Relaxed point defects in WN4Ge2 (P63/mmc)

Each is one defect in a periodic cell, named by the atoms that it adds and removes. Nearby atoms may have rearranged, and its site needn't be the most stable one. Unless it was free, the lattice is the bulk crystal's, which may come from another functional.

One interstitial N atom (Ge36N73W18, charge -2, atomic moments summing to 0.8 μB), loosely relaxed in r2SCAN+rVV10:
127
Lattice="8.9891 0 0 4.4946 7.7848 0 0 0 20.1341" pbc="T T T"
N 7.421 0.813 1.339
Ge 9.048 1.752 1.267
N 3.011 3.457 1.443
N 1.594 0.823 1.484
N 4.511 0.863 1.466
N 6.019 3.452 1.451
N 9.009 3.546 1.483
N 7.492 6.044 1.454
N 4.511 6.065 1.45
N 10.503 6.053 1.465
Ge 4.514 4.325 2.031
Ge 8.995 6.912 2.04
Ge 3.023 1.734 2.075
Ge 6.002 1.728 2.074
Ge 7.505 4.323 2.08
Ge 10.513 4.329 2.074
Ge 6.008 6.916 2.08
Ge 11.998 6.911 2.074
N 3.012 1.729 3.926
N 6.016 1.721 3.92
N 8.991 1.719 3.884
N 4.507 4.32 3.908
N 7.497 4.321 3.93
N 10.504 4.32 3.925
N 6.003 6.909 3.93
N 8.997 6.912 3.913
N 12 6.925 3.919
W 8.999 0.025 5.115
W 4.505 2.593 5.129
W 7.529 2.572 5.115
W 10.47 2.572 5.109
W 3.011 5.181 5.129
W 5.998 5.18 5.135
W 8.999 5.184 5.128
W 7.501 7.777 5.128
W 10.496 7.777 5.127
N 3.002 1.725 6.333
N 6.011 1.724 6.333
N 4.504 4.318 6.344
N 7.51 4.315 6.338
N 10.495 4.314 6.333
N 6.004 6.923 6.338
N 9.001 6.915 6.338
N 11.999 6.921 6.333
N 9.003 1.726 6.351
Ge 3.019 1.734 8.189
Ge 6.017 1.734 8.189
Ge 9.013 1.735 8.208
Ge 4.517 4.329 8.205
Ge 7.516 4.329 8.193
Ge 10.51 4.329 8.189
Ge 6.016 6.926 8.192
Ge 9.012 6.925 8.196
Ge 12.009 6.925 8.188
N 1.524 0.869 8.805
N 4.518 0.87 8.79
N 7.512 0.868 8.801
N 3.016 3.462 8.793
N 6.018 3.462 8.794
N 9.013 3.467 8.806
N 4.517 6.062 8.794
N 7.514 6.059 8.793
N 10.511 6.059 8.79
N 3.035 1.73 11.338
N 6.012 1.728 11.343
N 9.014 1.727 11.327
N 4.515 4.32 11.319
N 7.507 4.328 11.338
N 10.522 4.333 11.337
N 6.018 6.906 11.338
N 12.008 6.912 11.343
N 9.013 6.917 11.367
Ge 1.53 0.86 11.927
Ge 7.515 0.862 11.944
Ge 9.016 3.464 11.926
Ge 4.522 0.863 11.985
Ge 3.024 3.459 11.962
Ge 6.009 3.46 11.954
Ge 4.517 6.044 11.954
Ge 7.513 6.05 11.98
Ge 10.514 6.054 11.984
N 1.563 0.867 13.772
N 4.542 0.866 13.838
N 7.524 0.87 13.791
N 3.036 3.468 13.813
N 5.994 3.476 13.806
N 9.037 3.494 13.771
N 4.522 6.027 13.806
N 7.518 6.056 13.831
N 10.526 6.073 13.837
W 0.067 0.003 14.957
W 3.034 0.006 15.04
W 1.528 2.598 14.995
W 4.523 2.593 15.043
W 7.539 2.633 14.956
W 3.022 5.194 15.043
W 6.011 5.187 15.048
W 9.026 5.2 15.039
W 6.046 0.017 15.064
N 1.525 0.85 16.182
N 7.663 0.954 16.179
N 3.003 3.449 16.241
N 6.03 3.421 16.243
N 9.003 3.47 16.18
N 4.493 6.084 16.244
N 4.537 0.87 16.278
N 7.507 6.049 16.256
N 10.526 6.066 16.277
N 8.14 1.236 17.431
Ge 1.231 0.946 18.097
Ge 8.936 3.153 18.089
Ge 2.917 3.396 18.127
Ge 5.964 3.372 18.129
Ge 4.422 6.046 18.129
Ge 7.415 5.991 18.134
Ge 4.401 0.814 18.158
Ge 10.412 5.969 18.158
N 2.887 1.662 18.705
N 7.481 4.226 18.686
N 10.386 4.233 18.704
N 4.451 4.282 18.669
N 5.921 6.933 18.685
N 8.919 6.86 18.74
N 5.796 1.717 18.942
N 11.892 6.73 18.936
Ge 7.394 0.791 19.08
N 8.969 1.698 19.557

One interstitial W atom (Ge36N72W19, charge +4, atomic moments summing to 1.8 μB), loosely relaxed in r2SCAN+rVV10:
127
Lattice="8.9891 0 0 4.4946 7.7848 0 0 0 20.1341" pbc="T T T"
Ge 8.993 1.895 0.688
Ge 6.136 6.843 0.687
Ge 11.851 6.844 0.686
N 1.446 0.836 1.276
N 7.547 0.838 1.264
N 4.497 6.117 1.262
N 4.496 0.869 1.418
N 2.999 3.461 1.417
N 5.994 3.461 1.414
N 8.992 3.513 1.416
N 7.533 6.035 1.422
N 10.462 6.042 1.441
Ge 2.976 1.719 2.063
Ge 6.018 1.719 2.061
Ge 7.469 4.313 2.104
Ge 10.515 4.314 2.105
Ge 4.497 4.353 2.06
Ge 8.992 6.951 2.106
W 13.481 7.784 2.815
N 2.932 1.69 3.903
N 6.036 1.691 3.902
N 7.494 4.323 3.937
N 10.464 4.322 3.938
N 4.485 4.378 3.902
N 8.978 6.898 3.939
N 8.979 1.649 4.012
N 5.918 6.948 4.012
N 12.043 6.95 4.011
W 4.479 2.582 5.093
W 7.496 2.575 5.15
W 5.983 5.199 5.15
W 11.968 5.202 5.149
W 10.493 7.758 5.149
W 10.451 2.572 5.151
W 8.975 5.178 5.151
W 7.456 7.758 5.151
W 13.47 7.773 5.347
N 2.99 1.723 6.329
N 5.981 1.722 6.328
N 4.484 4.315 6.328
N 10.472 4.317 6.349
N 8.977 6.906 6.348
N 8.979 1.766 6.445
N 7.485 4.318 6.353
N 6.022 6.888 6.445
N 11.935 6.888 6.442
Ge 2.997 1.73 8.208
Ge 5.993 1.731 8.208
Ge 4.495 4.325 8.208
Ge 7.496 4.328 8.229
Ge 10.484 4.328 8.227
Ge 8.99 6.916 8.226
Ge 8.99 1.745 8.312
Ge 6.006 6.914 8.312
Ge 11.975 6.914 8.31
N 4.495 0.867 8.805
N 2.998 3.46 8.805
N 5.991 3.459 8.806
N 1.513 0.873 8.862
N 7.477 0.874 8.86
N 8.99 3.483 8.868
N 4.495 6.039 8.859
N 7.511 6.045 8.867
N 10.469 6.045 8.864
N 3.002 1.734 11.388
N 5.992 1.734 11.388
N 8.991 1.732 11.387
N 4.497 4.323 11.388
N 7.491 4.325 11.395
N 10.493 4.325 11.396
N 5.995 6.921 11.387
N 8.992 6.925 11.396
N 11.987 6.921 11.386
Ge 1.503 0.868 11.951
Ge 4.497 0.869 11.961
Ge 7.49 0.868 11.95
Ge 3.001 3.461 11.961
Ge 5.994 3.461 11.961
Ge 8.992 3.463 11.955
Ge 4.496 6.053 11.95
Ge 7.495 6.056 11.955
Ge 10.488 6.056 11.956
N 1.516 0.879 13.837
N 4.507 0.875 13.848
N 7.498 0.879 13.837
N 3.009 3.47 13.848
N 6.004 3.47 13.848
N 9 3.475 13.846
N 4.507 6.059 13.836
N 7.506 6.062 13.846
N 10.496 6.063 13.846
W 0.014 0.012 15.026
W 3.014 0.015 15.051
W 6.005 0.016 15.051
W 1.517 2.609 15.051
W 4.508 2.606 15.059
W 7.502 2.609 15.051
W 3.012 5.198 15.051
W 6.006 5.198 15.051
W 9.005 5.203 15.059
N 1.482 0.859 16.26
N 4.506 0.877 16.274
N 7.529 0.859 16.259
N 9 3.446 16.263
N 3.01 3.468 16.274
N 6.002 3.468 16.275
N 4.506 6.095 16.26
N 7.481 6.076 16.262
N 10.521 6.077 16.261
Ge 1.542 0.89 18.062
Ge 4.494 0.869 18.123
Ge 7.445 0.891 18.061
Ge 3 3.457 18.123
Ge 5.989 3.457 18.123
Ge 8.988 3.517 18.08
Ge 4.494 6.001 18.061
Ge 7.54 6.025 18.079
Ge 10.438 6.026 18.076
N 2.991 1.727 18.774
N 5.996 1.727 18.775
N 8.989 1.741 18.824
N 4.494 4.329 18.776
N 7.488 4.323 18.767
N 10.49 4.324 18.763
N 6.003 6.914 18.823
N 8.989 6.922 18.762
N 11.976 6.914 18.82

One interstitial W atom (Ge36N72W19, charge +5, atomic moments summing to 0.9 μB), loosely relaxed in r2SCAN+rVV10:
127
Lattice="8.9891 0 0 4.4946 7.7848 0 0 0 20.1341" pbc="T T T"
Ge 8.994 1.893 0.664
Ge 6.135 6.842 0.665
Ge 11.86 6.846 0.674
N 1.426 0.825 1.302
N 7.565 0.835 1.293
N 4.505 6.129 1.288
N 4.494 0.867 1.413
N 2.998 3.455 1.41
N 5.994 3.458 1.403
N 8.994 3.504 1.409
N 7.527 6.039 1.42
N 10.474 6.047 1.445
Ge 6.013 1.719 2.049
Ge 4.496 4.343 2.046
Ge 2.971 1.714 2.053
Ge 7.47 4.312 2.081
Ge 10.515 4.313 2.089
Ge 8.993 6.949 2.093
W 13.455 7.756 2.863
N 2.932 1.688 3.894
N 6.027 1.686 3.893
N 7.496 4.323 3.917
N 10.461 4.318 3.926
N 4.478 4.37 3.891
N 8.974 6.897 3.93
N 8.971 1.646 3.975
N 5.908 6.945 3.977
N 12.056 6.957 3.983
W 4.473 2.576 5.084
W 7.489 2.578 5.13
W 10.449 2.569 5.138
W 5.983 5.187 5.13
W 8.974 5.177 5.139
W 11.96 5.191 5.141
W 7.453 7.758 5.141
W 10.483 7.755 5.144
W 13.467 7.772 5.366
N 2.987 1.72 6.318
N 5.973 1.718 6.315
N 4.478 4.309 6.314
N 7.481 4.315 6.337
N 10.472 4.312 6.338
N 8.974 6.91 6.339
N 8.973 1.768 6.433
N 6.021 6.881 6.432
N 11.927 6.881 6.435
Ge 2.995 1.73 8.207
Ge 5.991 1.73 8.205
Ge 4.494 4.324 8.204
Ge 7.493 4.326 8.224
Ge 10.482 4.326 8.226
Ge 8.987 6.915 8.228
Ge 8.987 1.744 8.311
Ge 6.003 6.912 8.311
Ge 11.972 6.912 8.313
N 1.51 0.872 8.846
N 4.494 0.867 8.791
N 7.475 0.873 8.846
N 2.997 3.459 8.79
N 5.99 3.459 8.79
N 4.494 6.037 8.846
N 8.987 3.482 8.852
N 7.509 6.042 8.852
N 10.466 6.043 8.851
N 3.004 1.737 11.391
N 5.994 1.737 11.391
N 8.994 1.736 11.389
N 4.499 4.326 11.391
N 7.493 4.329 11.399
N 10.495 4.329 11.399
N 5.999 6.925 11.39
N 8.994 6.928 11.398
N 11.99 6.925 11.39
Ge 1.506 0.872 11.959
Ge 4.499 0.873 11.968
Ge 7.492 0.872 11.959
Ge 3.003 3.464 11.969
Ge 5.996 3.464 11.969
Ge 8.994 3.467 11.965
Ge 4.5 6.056 11.959
Ge 7.497 6.06 11.965
Ge 10.491 6.06 11.965
N 1.519 0.882 13.846
N 7.5 0.882 13.845
N 4.51 6.061 13.845
N 4.509 0.877 13.857
N 3.01 3.473 13.857
N 6.006 3.472 13.857
N 9.002 3.477 13.856
N 7.509 6.064 13.856
N 10.497 6.065 13.856
W 0.017 0.015 15.031
W 3.017 0.019 15.059
W 6.007 0.019 15.059
W 1.52 2.612 15.059
W 4.511 2.609 15.066
W 7.504 2.612 15.058
W 3.015 5.201 15.059
W 6.009 5.2 15.058
W 9.007 5.206 15.069
N 1.48 0.859 16.269
N 4.509 0.88 16.282
N 7.536 0.861 16.267
N 9.002 3.444 16.272
N 3.013 3.47 16.283
N 6.003 3.47 16.283
N 4.51 6.101 16.267
N 7.48 6.08 16.271
N 10.525 6.081 16.268
Ge 1.549 0.894 18.068
Ge 4.496 0.87 18.13
Ge 7.443 0.893 18.066
Ge 3.002 3.459 18.13
Ge 5.99 3.459 18.131
Ge 8.991 3.525 18.087
Ge 4.495 5.998 18.065
Ge 7.548 6.024 18.085
Ge 10.437 6.025 18.082
N 2.994 1.728 18.79
N 5.999 1.728 18.792
N 8.991 1.744 18.848
N 4.496 4.332 18.792
N 7.489 4.325 18.782
N 10.493 4.326 18.777
N 6.006 6.915 18.844
N 8.993 6.924 18.776
N 11.979 6.916 18.837

One interstitial W atom (Ge36N72W19, charge +3, atomic moments summing to 1.1 μB), loosely relaxed in r2SCAN+rVV10:
127
Lattice="8.9891 0 0 4.4946 7.7848 0 0 0 20.1341" pbc="T T T"
Ge 8.991 1.895 0.7
Ge 6.138 6.837 0.699
Ge 11.835 6.832 0.699
N 1.449 0.835 1.28
N 7.541 0.834 1.276
N 4.494 6.112 1.274
N 4.495 0.862 1.433
N 2.996 3.459 1.432
N 5.992 3.458 1.424
N 8.99 3.51 1.45
N 7.534 6.03 1.458
N 10.455 6.035 1.495
Ge 2.969 1.712 2.058
Ge 6.021 1.712 2.056
Ge 7.468 4.31 2.112
Ge 10.509 4.308 2.121
Ge 4.495 4.357 2.055
Ge 8.987 6.945 2.123
W 4.492 7.781 2.831
N 2.932 1.689 3.904
N 6.037 1.69 3.903
N 7.492 4.321 3.945
N 4.486 4.376 3.903
N 8.98 1.648 4.013
N 10.468 4.317 3.953
N 5.92 6.947 4.012
N 8.977 6.902 3.954
N 12.044 6.949 4.01
W 4.48 2.581 5.098
W 7.494 2.576 5.157
W 10.456 2.574 5.158
W 5.983 5.194 5.156
W 8.976 5.177 5.159
W 11.972 5.198 5.156
W 7.461 7.76 5.158
W 10.493 7.76 5.156
W 13.47 7.772 5.354
N 2.991 1.722 6.333
N 5.98 1.722 6.332
N 4.485 4.312 6.332
N 8.979 1.768 6.447
N 7.485 4.317 6.359
N 10.473 4.317 6.358
N 6.025 6.884 6.447
N 8.979 6.905 6.357
N 11.933 6.884 6.446
Ge 2.997 1.73 8.209
Ge 5.993 1.73 8.208
Ge 4.495 4.324 8.208
Ge 7.496 4.327 8.233
Ge 10.484 4.327 8.232
Ge 8.99 6.915 8.232
Ge 8.99 1.744 8.313
Ge 6.006 6.912 8.313
Ge 11.974 6.912 8.312
N 4.495 0.867 8.804
N 2.999 3.458 8.804
N 5.991 3.458 8.805
N 1.513 0.873 8.858
N 7.477 0.873 8.857
N 8.99 3.482 8.867
N 4.495 6.037 8.857
N 7.511 6.043 8.867
N 10.469 6.043 8.865
N 3.002 1.735 11.374
N 5.99 1.735 11.372
N 8.991 1.736 11.377
N 4.496 4.322 11.372
N 7.491 4.327 11.389
N 10.491 4.327 11.388
N 5.997 6.922 11.376
N 8.991 6.925 11.388
N 11.984 6.921 11.374
Ge 1.504 0.87 11.946
Ge 7.488 0.87 11.943
Ge 4.496 6.053 11.942
Ge 4.496 0.871 11.959
Ge 3 3.461 11.958
Ge 5.992 3.461 11.956
Ge 8.991 3.465 11.962
Ge 7.494 6.057 11.962
Ge 10.487 6.057 11.962
N 1.52 0.882 13.822
N 4.505 0.877 13.837
N 7.493 0.882 13.818
N 3.008 3.47 13.836
N 6.003 3.471 13.834
N 9.001 3.478 13.843
N 4.506 6.056 13.817
N 7.509 6.064 13.843
N 10.492 6.062 13.844
W 0.014 0.013 15
W 3.014 0.017 15.039
W 6.002 0.017 15.037
W 1.516 2.61 15.038
W 4.508 2.608 15.047
W 7.5 2.611 15.034
W 3.011 5.198 15.036
W 6.005 5.198 15.033
W 9.003 5.203 15.058
N 1.488 0.865 16.235
N 7.52 0.871 16.225
N 4.509 6.082 16.222
N 4.506 0.876 16.259
N 8.998 3.438 16.268
N 3.008 3.472 16.259
N 6.005 3.472 16.258
N 7.473 6.079 16.267
N 10.525 6.08 16.265
Ge 7.53 0.842 18.048
Ge 4.494 6.107 18.045
Ge 1.473 0.851 18.059
Ge 4.5 0.877 18.113
Ge 3.008 3.463 18.112
Ge 5.986 3.459 18.111
Ge 8.991 3.522 18.094
Ge 7.545 6.027 18.092
Ge 10.433 6.025 18.089
N 2.968 1.717 18.724
N 6.035 1.712 18.721
N 4.498 4.377 18.72
N 7.486 4.324 18.765
N 10.495 4.323 18.763
N 8.99 6.931 18.762
N 8.994 1.792 18.898
N 6.051 6.895 18.899
N 11.927 6.889 18.898

One interstitial Ge atom (Ge37N72W18, charge +4), loosely relaxed in r2SCAN+rVV10:
127
Lattice="8.9891 0 0 4.4946 7.7848 0 0 0 20.1341" pbc="T T T"
Ge 8.99 1.849 0.708
Ge 6.098 6.862 0.704
Ge 11.896 6.871 0.708
N 7.429 0.91 1.044
N 1.537 0.888 1.106
N 4.502 5.992 1.063
N 4.494 0.871 1.429
N 3 3.46 1.426
N 5.996 3.464 1.415
N 8.992 3.486 1.436
N 7.508 6.05 1.448
N 10.484 6.055 1.447
Ge 2.966 1.714 2.03
Ge 6.026 1.717 2.02
Ge 4.498 4.361 2.022
Ge 7.47 4.314 2.087
Ge 10.515 4.316 2.083
Ge 8.994 6.952 2.084
Ge 13.477 7.781 2.979
N 2.937 1.696 3.892
N 6.039 1.696 3.887
N 7.493 4.325 3.931
N 10.468 4.326 3.929
N 4.488 4.381 3.887
N 8.982 6.904 3.928
N 8.981 1.624 4.058
N 5.896 6.966 4.055
N 12.066 6.967 4.065
W 4.48 2.585 5.085
W 7.49 2.572 5.148
W 10.455 2.573 5.146
W 5.974 5.199 5.147
W 8.977 5.183 5.134
W 11.973 5.201 5.145
W 7.457 7.763 5.144
W 10.491 7.764 5.145
W 13.47 7.775 5.43
N 2.998 1.73 6.31
N 5.972 1.732 6.312
N 4.486 4.305 6.313
N 7.491 4.325 6.334
N 10.473 4.322 6.334
N 8.979 6.91 6.335
N 8.979 1.785 6.465
N 6.036 6.883 6.464
N 11.922 6.883 6.466
Ge 2.996 1.732 8.198
Ge 5.994 1.732 8.2
Ge 4.496 4.327 8.2
Ge 7.499 4.332 8.221
Ge 10.481 4.332 8.222
Ge 8.99 6.914 8.222
Ge 8.99 1.751 8.334
Ge 6.009 6.913 8.333
Ge 11.972 6.914 8.335
N 4.495 0.868 8.785
N 2.997 3.461 8.785
N 5.994 3.462 8.786
N 1.519 0.878 8.862
N 7.473 0.879 8.86
N 8.99 3.493 8.871
N 4.496 6.034 8.86
N 7.518 6.042 8.87
N 10.462 6.043 8.869
N 3.002 1.732 11.391
N 5.992 1.732 11.391
N 8.991 1.73 11.389
N 4.497 4.321 11.391
N 7.49 4.323 11.398
N 10.493 4.323 11.399
N 5.996 6.919 11.389
N 8.992 6.924 11.399
N 11.988 6.919 11.39
Ge 1.504 0.866 11.965
Ge 4.497 0.867 11.974
Ge 7.49 0.867 11.966
Ge 3.001 3.459 11.974
Ge 5.994 3.459 11.973
Ge 8.991 3.462 11.968
Ge 4.497 6.05 11.965
Ge 7.495 6.053 11.968
Ge 10.488 6.054 11.969
N 1.512 0.875 13.847
N 7.5 0.875 13.848
N 4.506 6.06 13.847
N 4.506 0.872 13.855
N 3.007 3.468 13.855
N 6.004 3.467 13.855
N 9 3.47 13.855
N 7.504 6.06 13.854
N 10.497 6.061 13.856
W 0.013 0.01 15.038
W 3.011 0.012 15.054
W 6.005 0.012 15.056
W 1.514 2.605 15.055
W 4.508 2.605 15.06
W 7.503 2.606 15.055
W 3.011 5.198 15.055
W 6.006 5.198 15.053
W 9.003 5.201 15.061
N 1.482 0.856 16.274
N 4.504 0.87 16.27
N 7.528 0.858 16.276
N 8.999 3.444 16.274
N 3.005 3.467 16.271
N 6.005 3.469 16.271
N 4.506 6.092 16.274
N 7.481 6.074 16.272
N 10.519 6.074 16.272
Ge 1.543 0.89 18.085
Ge 4.493 0.868 18.116
Ge 7.444 0.89 18.089
Ge 3 3.455 18.118
Ge 5.989 3.457 18.117
Ge 8.989 3.513 18.096
Ge 4.494 5.999 18.084
Ge 7.538 6.025 18.094
Ge 10.442 6.026 18.094
N 3.001 1.731 18.76
N 5.984 1.733 18.753
N 8.991 1.742 18.843
N 4.494 4.315 18.757
N 7.486 4.321 18.778
N 10.493 4.321 18.772
N 6.005 6.912 18.84
N 8.99 6.924 18.77
N 11.977 6.911 18.837

One interstitial Ge atom (Ge37N72W18, charge +3, atomic moments summing to 0.9 μB), loosely relaxed in r2SCAN+rVV10:
127
Lattice="8.9891 0 0 4.4946 7.7848 0 0 0 20.1341" pbc="T T T"
Ge 8.992 1.83 0.745
Ge 6.077 6.877 0.746
Ge 11.918 6.882 0.749
N 4.503 5.927 0.949
N 1.599 0.926 0.98
N 7.388 0.937 0.955
N 4.497 0.869 1.429
N 2.999 3.462 1.426
N 5.997 3.463 1.412
N 8.994 3.493 1.408
N 7.516 6.048 1.413
N 10.488 6.057 1.44
Ge 2.967 1.714 2.023
Ge 6.028 1.716 2.017
Ge 4.499 4.363 2.015
Ge 7.471 4.315 2.085
Ge 10.515 4.317 2.087
Ge 8.994 6.95 2.087
Ge 13.474 7.777 2.967
N 2.926 1.687 3.886
N 6.047 1.688 3.882
N 7.495 4.325 3.928
N 10.466 4.323 3.93
N 4.487 4.389 3.881
N 8.979 6.899 3.93
N 8.978 1.643 4.042
N 5.913 6.949 4.044
N 12.046 6.951 4.05
W 4.481 2.583 5.073
W 7.494 2.569 5.149
W 10.454 2.569 5.148
W 5.975 5.199 5.149
W 8.977 5.179 5.14
W 11.974 5.199 5.149
W 7.455 7.763 5.148
W 10.494 7.764 5.149
W 13.469 7.772 5.428
N 2.997 1.728 6.317
N 5.972 1.73 6.318
N 4.486 4.303 6.318
N 7.487 4.32 6.344
N 10.473 4.317 6.344
N 8.978 6.908 6.344
N 8.979 1.779 6.463
N 6.033 6.882 6.463
N 11.922 6.88 6.464
Ge 2.997 1.731 8.195
Ge 5.993 1.731 8.196
Ge 4.495 4.324 8.196
Ge 7.497 4.329 8.22
Ge 10.482 4.329 8.221
Ge 8.99 6.914 8.221
Ge 8.99 1.747 8.324
Ge 6.008 6.912 8.324
Ge 11.972 6.912 8.325
N 4.495 0.867 8.798
N 2.998 3.459 8.798
N 5.992 3.46 8.799
N 1.517 0.876 8.866
N 7.473 0.877 8.865
N 8.99 3.488 8.874
N 4.495 6.034 8.864
N 7.516 6.041 8.874
N 10.464 6.042 8.874
N 3 1.732 11.398
N 5.992 1.732 11.399
N 8.991 1.731 11.399
N 4.496 4.324 11.399
N 7.49 4.325 11.404
N 10.491 4.325 11.405
N 5.995 6.921 11.399
N 8.991 6.924 11.405
N 11.987 6.921 11.4
Ge 1.503 0.868 11.973
Ge 4.496 0.868 11.975
Ge 7.49 0.868 11.974
Ge 2.999 3.46 11.975
Ge 5.993 3.461 11.976
Ge 8.991 3.464 11.973
Ge 4.497 6.053 11.974
Ge 7.495 6.055 11.973
Ge 10.488 6.055 11.973
N 1.511 0.876 13.855
N 4.505 0.872 13.855
N 7.501 0.876 13.855
N 3.005 3.471 13.855
N 6.005 3.47 13.856
N 8.999 3.473 13.859
N 4.506 6.063 13.855
N 7.504 6.062 13.859
N 10.496 6.063 13.859
W 0.012 0.011 15.051
W 3.01 0.013 15.063
W 6.005 0.014 15.063
W 1.513 2.606 15.063
W 4.507 2.606 15.061
W 7.503 2.607 15.063
W 3.011 5.2 15.063
W 6.005 5.2 15.063
W 9.003 5.202 15.074
N 1.483 0.859 16.287
N 4.505 0.872 16.267
N 7.526 0.86 16.287
N 8.999 3.446 16.28
N 3.004 3.47 16.267
N 6.005 3.47 16.268
N 4.505 6.092 16.287
N 7.481 6.075 16.28
N 10.518 6.076 16.278
Ge 1.54 0.889 18.107
Ge 4.494 0.869 18.112
Ge 7.448 0.89 18.106
Ge 3 3.457 18.113
Ge 5.99 3.457 18.113
Ge 8.989 3.509 18.107
Ge 4.495 6.004 18.106
Ge 7.533 6.03 18.106
Ge 10.446 6.031 18.102
N 3.009 1.737 18.741
N 5.978 1.738 18.737
N 4.494 4.308 18.736
N 8.99 1.745 18.846
N 7.485 4.321 18.772
N 10.494 4.322 18.766
N 6.006 6.913 18.845
N 8.99 6.927 18.765
N 11.974 6.913 18.84

One interstitial Ge atom (Ge37N72W18, charge +1, atomic moments summing to 0.8 μB), relaxed in r2SCAN+rVV10:
127
Lattice="8.9891 0 0 4.4946 7.7848 0 0 0 20.1341" pbc="T T T"
Ge 2.994 0.017 0
N 7.476 0.862 1.453
N 2.986 3.441 1.486
N 5.982 3.453 1.463
N 8.975 3.453 1.468
N 4.488 6.051 1.478
N 10.465 6.054 1.485
N 1.502 0.835 1.569
N 4.468 0.844 1.578
N 7.468 6.082 1.581
Ge 6.004 1.734 2.113
Ge 8.955 1.728 2.117
Ge 4.488 4.317 2.102
Ge 7.476 4.304 2.116
Ge 10.473 4.316 2.101
Ge 11.974 6.921 2.1
Ge 2.983 1.765 2.227
Ge 9.019 6.887 2.24
Ge 5.923 6.887 2.256
N 2.981 1.717 4.036
N 5.977 1.723 3.975
N 8.973 1.723 3.982
N 4.483 4.318 3.97
N 7.474 4.32 3.98
N 10.47 4.317 3.97
N 8.97 6.915 4.044
N 11.971 6.917 3.968
N 5.978 6.914 4.054
W 4.483 2.592 5.202
W 7.477 2.588 5.186
W 10.465 2.592 5.204
W 5.976 5.17 5.214
W 8.973 5.173 5.206
W 11.967 5.181 5.182
W 7.474 7.777 5.24
W 10.477 7.778 5.203
W 13.456 7.782 5.213
N 2.984 1.735 6.419
N 5.986 1.728 6.397
N 8.97 1.731 6.404
N 4.474 4.319 6.399
N 7.479 4.309 6.405
N 10.476 4.32 6.399
N 5.971 6.91 6.425
N 8.985 6.91 6.422
N 11.969 6.909 6.398
Ge 2.996 1.739 8.278
Ge 5.993 1.737 8.259
Ge 8.988 1.737 8.265
Ge 4.492 4.332 8.26
Ge 7.491 4.329 8.267
Ge 10.489 4.332 8.262
Ge 5.99 6.925 8.282
Ge 8.991 6.924 8.28
Ge 11.985 6.924 8.26
N 7.49 0.869 8.844
N 5.99 3.466 8.845
N 8.991 3.467 8.849
N 1.496 0.873 8.858
N 4.498 0.873 8.855
N 2.996 3.471 8.856
N 4.489 6.058 8.855
N 7.491 6.058 8.858
N 10.492 6.058 8.856
N 2.999 1.742 11.28
N 6 1.742 11.283
N 8.987 1.742 11.282
N 4.5 4.334 11.293
N 7.494 4.329 11.281
N 10.488 4.333 11.289
N 5.992 6.926 11.283
N 8.994 6.926 11.28
N 11.989 6.931 11.294
Ge 1.499 0.875 11.858
Ge 4.5 0.875 11.856
Ge 7.494 0.876 11.878
Ge 2.999 3.47 11.872
Ge 5.998 3.468 11.878
Ge 8.991 3.468 11.877
Ge 4.496 6.063 11.88
Ge 7.494 6.061 11.86
Ge 10.491 6.062 11.874
N 1.505 0.892 13.716
N 4.519 0.891 13.713
N 7.51 0.892 13.739
N 3.01 3.492 13.733
N 6.016 3.483 13.739
N 9.002 3.481 13.738
N 4.504 6.073 13.741
N 7.506 6.065 13.719
N 10.51 6.069 13.735
W 0.013 0.023 14.935
W 3.016 0.024 14.898
W 6.023 0.019 14.925
W 4.514 2.632 14.924
W 10.506 2.629 14.931
W 6.007 5.21 14.937
W 9.014 5.21 14.934
W 7.512 2.62 14.955
W 3.013 5.213 14.952
N 1.52 0.887 16.092
N 4.511 0.888 16.083
N 7.509 6.085 16.103
N 7.508 0.884 16.17
N 3.015 3.48 16.158
N 6.007 3.484 16.168
N 9.009 3.484 16.168
N 4.512 6.079 16.163
N 10.506 6.079 16.156
Ge 1.468 0.915 17.894
Ge 4.568 0.915 17.881
Ge 7.508 6.039 17.912
Ge 7.505 0.881 18.038
Ge 3.014 3.498 18.023
Ge 6.002 3.486 18.036
Ge 9.006 3.487 18.037
Ge 4.486 6.068 18.026
Ge 10.524 6.075 18.021
N 3.021 1.718 18.559
N 6.021 6.96 18.56
N 8.989 6.968 18.57
N 9.014 1.749 18.653
N 6.002 1.751 18.659
N 4.508 4.35 18.676
N 10.504 4.349 18.671
N 7.504 4.362 18.651
N 12.003 6.941 18.685
